Relaxed surfaces of ZrNi2Si2 (I4/mmm)

Miller indices refer to the conventional cell with roughly a = 3.7 Å, c = 9.8 Å. A slab's termination, or an adsorbate's site, needn't be the most stable one. Unless it was free, the lattice is the bulk crystal's, which may come from another functional.

A (103) slab with H added as an adsorbate (HNi12Si12Zr6), relaxed in r2SCAN with the first 16 atoms held:
31
Lattice="7.5039 0 0 -1.876 7.4084 0 0 0 21.0998" pbc="T T F"
Si 0 6.576 6.457
Si 3.752 6.576 6.457
Ni 1.876 1.456 6.566
Ni 5.628 1.456 6.566
Si 0 2.47 7.022
Si 3.752 2.47 7.022
Zr 1.876 4.597 7.038
Zr 5.628 4.597 7.038
Ni 0 0.072 7.412
Ni 3.752 0.072 7.412
Ni 0 6.143 8.703
Ni 3.752 6.143 8.703
Si 0 3.854 8.97
Si 3.752 3.854 8.97
Zr 1.876 1.708 9.3
Zr 5.628 1.708 9.3
Si 1.876 6.97 9.623
Si 5.628 6.97 9.622
Ni 1.876 4.691 9.89
Ni 5.629 4.683 9.914
Ni -0.014 3.318 11.19
Ni 3.764 3.334 11.194
Si 3.756 0.966 11.54
Si -0.006 0.926 11.58
Zr 0.001 6.23 11.559
Zr 3.748 6.231 11.559
Ni 1.874 1.894 12.103
Ni 5.629 1.948 12.053
Si 1.872 4.13 12.057
Si 5.631 4.249 12.164
H 1.874 5.601 12.809

A (103) slab with H added as an adsorbate (HNi12Si12Zr6), relaxed in r2SCAN with the first 16 atoms held:
31
Lattice="7.5039 0 0 -1.876 7.4084 0 0 0 21.0998" pbc="T T F"
Si 0 6.576 6.457
Si 3.752 6.576 6.457
Ni 1.876 1.456 6.566
Ni 5.628 1.456 6.566
Si 0 2.47 7.022
Si 3.752 2.47 7.022
Zr 1.876 4.597 7.038
Zr 5.628 4.597 7.038
Ni 0 0.072 7.412
Ni 3.752 0.072 7.412
Ni 0 6.143 8.703
Ni 3.752 6.143 8.703
Si 0 3.854 8.97
Si 3.752 3.854 8.97
Zr 1.876 1.708 9.3
Zr 5.628 1.708 9.3
Si 1.866 6.967 9.622
Si 5.638 6.96 9.624
Ni 1.878 4.684 9.904
Ni 5.626 4.675 9.898
Ni 0.02 3.337 11.2
Ni 3.734 3.331 11.198
Si -0.01 0.997 11.481
Si 3.764 0.991 11.492
Zr 3.746 6.23 11.556
Zr 0.004 6.285 11.619
Ni 5.629 1.971 12.031
Si 5.631 4.26 12.139
Ni 1.876 1.846 12.223
Si 1.876 4.203 12.153
H 1.886 0.495 13.035

A (103) slab with H added as an adsorbate (HNi12Si12Zr6), relaxed in r2SCAN with the first 16 atoms held:
31
Lattice="7.5039 0 0 -1.876 7.4084 0 0 0 21.0998" pbc="T T F"
Si 0 6.576 6.457
Si 3.752 6.576 6.457
Ni 1.876 1.456 6.566
Ni 5.628 1.456 6.566
Si 0 2.47 7.022
Si 3.752 2.47 7.022
Zr 1.876 4.597 7.038
Zr 5.628 4.597 7.038
Ni 0 0.072 7.412
Ni 3.752 0.072 7.412
Ni 0 6.143 8.703
Ni 3.752 6.143 8.703
Si 0 3.854 8.97
Si 3.752 3.854 8.97
Zr 1.876 1.708 9.3
Zr 5.628 1.708 9.3
Si 1.875 6.959 9.634
Si 5.628 6.984 9.614
Ni 1.877 4.673 9.913
Ni 5.627 4.698 9.894
Ni 0.009 3.374 11.199
Ni 3.741 3.354 11.186
Si 0.009 1.007 11.55
Si 3.74 0.947 11.569
Zr -0.035 6.262 11.584
Zr 3.784 6.258 11.583
Ni 5.62 1.943 12.014
Ni 1.88 1.993 12.022
Si 5.623 4.196 12.108
Si 1.878 4.293 12.167
H 5.633 6.933 12.496
